Relaxed structures: Cmcm Hf3AlN(001) on Fm-3m Au(111)

3 cells of Hf3AlN(001) on 8 of Au(111), with [3-10] along [2-31]; the film is strained by +2.7% and +1.9% in the plane and −1.4% along its normal. The learned potential PET-MAD placed the film on the substrate, for up to three pairs of terminations. DFT then relaxed up to 6 Å on each side of the interface, with the rest of the substrate held and the rest of the film rigid, and the same atoms of each slab alone.

The interface (9 Al, 40 Au, 27 Hf and 9 N atoms), relaxed in r2SCAN+rVV10:
85
Lattice="-1.4537 7.5535 0 -7.2684 -2.5178 0 0 0 38.4" pbc="T T F"
Au -7.267 -0.842 7.665
Au -4.359 -0.842 7.665
Au -5.813 1.676 7.665
Au -2.906 1.676 7.665
Au -7.267 4.194 7.665
Au -4.359 4.194 7.665
Au -1.452 4.194 7.665
Au -2.906 6.712 7.665
Au -5.814 -0.004 10.093
Au -2.907 -0.004 10.093
Au -7.268 2.514 10.093
Au -4.361 2.514 10.093
Au -1.454 2.514 10.093
Au -5.814 5.032 10.093
Au -2.907 5.032 10.093
Au -1.453 7.55 10.093
Au -5.815 -1.679 12.464
Au -7.268 0.839 12.464
Au -4.361 0.839 12.464
Au -1.454 0.839 12.464
Au -5.815 3.357 12.464
Au -2.907 3.357 12.464
Au -4.361 5.875 12.464
Au -1.454 5.875 12.464
Au -7.274 -0.908 14.743
Au -4.272 -0.867 14.77
Au -2.893 1.628 14.821
Au -5.775 1.716 14.77
Au -1.413 4.147 14.813
Au -4.309 4.219 14.777
Au -7.278 4.164 14.896
Au -2.861 6.716 14.985
Au -5.81 -0.099 16.939
Au -4.311 2.61 17.136
Au -1.421 1.858 17.215
Au -2.783 4.944 17.236
Au -5.707 5.099 17.187
Au -7.241 2.141 17.304
Au -8.472 4.663 17.662
Au -3.422 0.097 18.335
Al -6.821 3.678 19.38
Al -1.205 0.544 19.506
Hf -1.424 3.551 19.509
Hf -5.775 -0.88 19.57
Al -4.182 2.214 19.585
Hf -4.245 5.127 19.595
Hf -3.334 0.095 21.347
Hf -6.251 1.746 21.409
Hf -1.838 5.99 21.351
N -5.542 -0.388 21.734
N -1.185 3.8 21.732
N -4.06 5.497 21.755
Hf -0.459 1.698 22.046
Hf -3.342 3.388 22.068
Hf -6.258 5.05 22.054
Hf -5.27 0.06 23.905
Al -2.642 1.267 23.905
Al -5.531 2.943 23.907
Hf -0.9 4.269 23.902
Al -8.449 4.632 23.9
Hf -3.809 5.956 23.9
Hf -0.443 1.708 25.702
Hf -3.35 3.387 25.702
Hf -6.257 5.066 25.702
N -5.521 -0.378 26.096
N -1.16 3.819 26.096
N -4.067 5.497 26.096
Hf -3.334 0.064 26.47
Hf -6.241 1.742 26.47
Hf -1.88 5.939 26.47
Hf -5.772 -0.81 28.265
Al -1.142 0.493 28.285
Al -4.049 2.171 28.285
Hf -1.411 3.386 28.265
Al -6.957 3.85 28.285
Hf -4.319 5.065 28.265
Hf -3.347 0.039 30.11
Hf -6.255 1.718 30.11
Hf -1.894 5.914 30.11
N -5.557 -0.431 30.558
N -1.196 3.765 30.558
N -4.104 5.444 30.558
Hf -0.452 1.688 30.726
Hf -3.36 3.367 30.726
Hf -6.267 5.046 30.726

The strained slab of Cmcm Hf3AlN(001) alone (9 Al, 27 Hf and 9 N atoms), relaxed in r2SCAN+rVV10:
45
Lattice="-1.4537 7.5535 0 -7.2684 -2.5178 0 0 0 25.6" pbc="T T F"
Al -1.091 0.501 7.126
Al -3.998 2.18 7.126
Al -6.905 3.858 7.126
Hf -5.714 -0.793 7.387
Hf -1.353 3.404 7.387
Hf -4.26 5.083 7.387
Hf -3.261 0.099 9.007
Hf -6.168 1.777 9.007
Hf -1.807 5.974 9.007
N -5.481 -0.389 9.461
N -1.12 3.807 9.461
N -4.027 5.486 9.461
Hf -0.399 1.698 9.837
Hf -3.306 3.377 9.837
Hf -6.214 5.056 9.837
Hf -5.216 0.07 11.607
Al -2.601 1.242 11.62
Al -5.508 2.921 11.62
Hf -0.855 4.266 11.607
Al -8.415 4.599 11.62
Hf -3.763 5.945 11.607
Hf -0.395 1.706 13.402
Hf -3.302 3.384 13.402
Hf -6.21 5.063 13.402
N -5.473 -0.381 13.795
N -1.112 3.816 13.795
N -4.019 5.494 13.795
Hf -3.286 0.061 14.17
Hf -6.193 1.739 14.17
Hf -1.832 5.936 14.17
Hf -5.725 -0.813 15.965
Al -1.094 0.49 15.985
Al -4.002 2.169 15.985
Hf -1.364 3.383 15.965
Al -6.909 3.847 15.985
Hf -4.271 5.062 15.965
Hf -3.3 0.036 17.81
Hf -6.207 1.715 17.81
Hf -1.846 5.911 17.81
N -5.51 -0.434 18.258
N -1.149 3.763 18.258
N -4.056 5.441 18.258
Hf -0.405 1.686 18.426
Hf -3.312 3.364 18.426
Hf -6.219 5.043 18.426

The interface (9 Al, 40 Au, 27 Hf and 9 N atoms), relaxed in r2SCAN+rVV10:
85
Lattice="-1.4537 7.5535 0 -7.2684 -2.5178 0 0 0 38.4" pbc="T T F"
Au -7.267 -0.842 7.564
Au -4.359 -0.842 7.564
Au -5.813 1.676 7.564
Au -2.906 1.676 7.564
Au -7.267 4.194 7.564
Au -4.359 4.194 7.564
Au -1.452 4.194 7.564
Au -2.906 6.712 7.564
Au -5.814 -0.004 9.992
Au -2.907 -0.004 9.992
Au -7.268 2.514 9.992
Au -4.361 2.514 9.992
Au -1.454 2.514 9.992
Au -5.814 5.032 9.992
Au -2.907 5.032 9.992
Au -1.453 7.55 9.992
Au -5.815 -1.679 12.363
Au -7.268 0.839 12.363
Au -4.361 0.839 12.363
Au -1.454 0.839 12.363
Au -5.815 3.357 12.363
Au -2.907 3.357 12.363
Au -4.361 5.875 12.363
Au -1.454 5.875 12.363
Au -4.354 4.272 14.633
Au -4.423 -0.879 14.726
Au -7.236 -0.834 14.746
Au -5.744 1.626 14.68
Au -2.847 1.665 14.682
Au -7.247 4.101 14.71
Au -2.957 6.679 14.742
Au -1.464 4.193 14.83
Au -4.146 2.833 16.916
Au -1.47 7.424 16.954
Au -3.304 0.108 17.087
Au -6.986 2.197 17.105
Au -1.424 2.377 17.193
Au -5.868 4.988 17.178
Au -2.816 5.181 17.699
Au -5.966 -0.305 17.787
Hf -4.801 1.742 19.32
Hf -1.861 0.043 19.37
Hf -7.745 3.433 19.381
N -7.028 -2.118 19.924
N -2.688 2.106 19.923
N -5.551 3.755 19.92
Hf -7.747 0.016 20.07
Hf -6.28 5.88 20.078
Hf -3.399 4.179 20.172
Al -5.536 0.47 21.927
Al -1.192 4.678 21.931
Al -4.068 6.341 21.929
Hf -2.89 1.606 22.022
Hf -5.876 3.327 22.024
Hf -1.464 7.534 22.03
Hf -4.808 -1.625 23.76
Hf -7.716 0.055 23.761
Hf -3.361 4.239 23.761
N -7.006 -2.075 24.183
N -2.645 2.122 24.183
N -5.553 3.8 24.183
Hf -1.929 0.012 24.578
Hf -4.837 1.69 24.578
Hf -7.744 3.369 24.578
Al -4.133 -0.459 26.343
Al -7.041 1.22 26.343
Al -2.68 5.416 26.343
Hf -6.748 -1.623 26.358
Hf -2.387 2.573 26.358
Hf -5.295 4.252 26.358
Hf -1.935 0.004 28.133
Hf -4.842 1.682 28.133
Hf -7.75 3.361 28.133
N -7.018 -2.09 28.496
N -2.657 2.107 28.496
N -5.564 3.785 28.496
Hf -4.815 -1.63 28.919
Hf -7.723 0.049 28.919
Hf -3.362 4.245 28.919
Hf -2.914 1.666 30.59
Hf -5.821 3.345 30.59
Hf -1.46 7.541 30.59
Al -5.555 0.445 30.797
Al -1.194 4.641 30.797
Al -4.102 6.32 30.797

The strained slab of Cmcm Hf3AlN(001) alone (9 Al, 27 Hf and 9 N atoms), relaxed in r2SCAN+rVV10:
45
Lattice="-1.4537 7.5535 0 -7.2684 -2.5178 0 0 0 25.6" pbc="T T F"
Hf -1.952 -0.029 7.158
Hf -4.859 1.649 7.158
Hf -7.767 3.328 7.158
N -7.047 -2.139 7.357
N -2.686 2.058 7.357
N -5.594 3.736 7.357
Hf -0.484 2.516 7.83
Hf -3.391 4.195 7.83
Hf -6.299 5.874 7.83
Al -5.545 0.462 9.603
Hf -2.926 1.643 9.636
Hf -5.833 3.321 9.636
Al -1.184 4.659 9.603
Al -4.092 6.337 9.603
Hf -1.472 7.518 9.636
Hf -4.818 -1.635 11.407
Hf -7.725 0.043 11.407
Hf -3.364 4.24 11.407
N -7.014 -2.083 11.809
N -2.652 2.114 11.809
N -5.56 3.793 11.809
Hf -1.937 0.004 12.203
Hf -4.844 1.682 12.203
Hf -7.751 3.361 12.203
Hf -6.755 -1.631 13.984
Al -4.141 -0.467 13.968
Al -7.048 1.212 13.968
Hf -2.394 2.565 13.984
Hf -5.302 4.244 13.984
Al -2.687 5.408 13.968
Hf -1.942 -0.004 15.759
Hf -4.849 1.674 15.759
Hf -7.757 3.353 15.759
N -7.025 -2.097 16.122
N -2.664 2.099 16.122
N -5.571 3.777 16.122
Hf -4.823 -1.637 16.545
Hf -7.73 0.041 16.545
Hf -3.369 4.237 16.545
Hf -2.921 1.658 18.216
Hf -5.829 3.337 18.216
Hf -1.468 7.533 18.216
Al -5.562 0.437 18.423
Al -1.201 4.633 18.423
Al -4.109 6.312 18.423
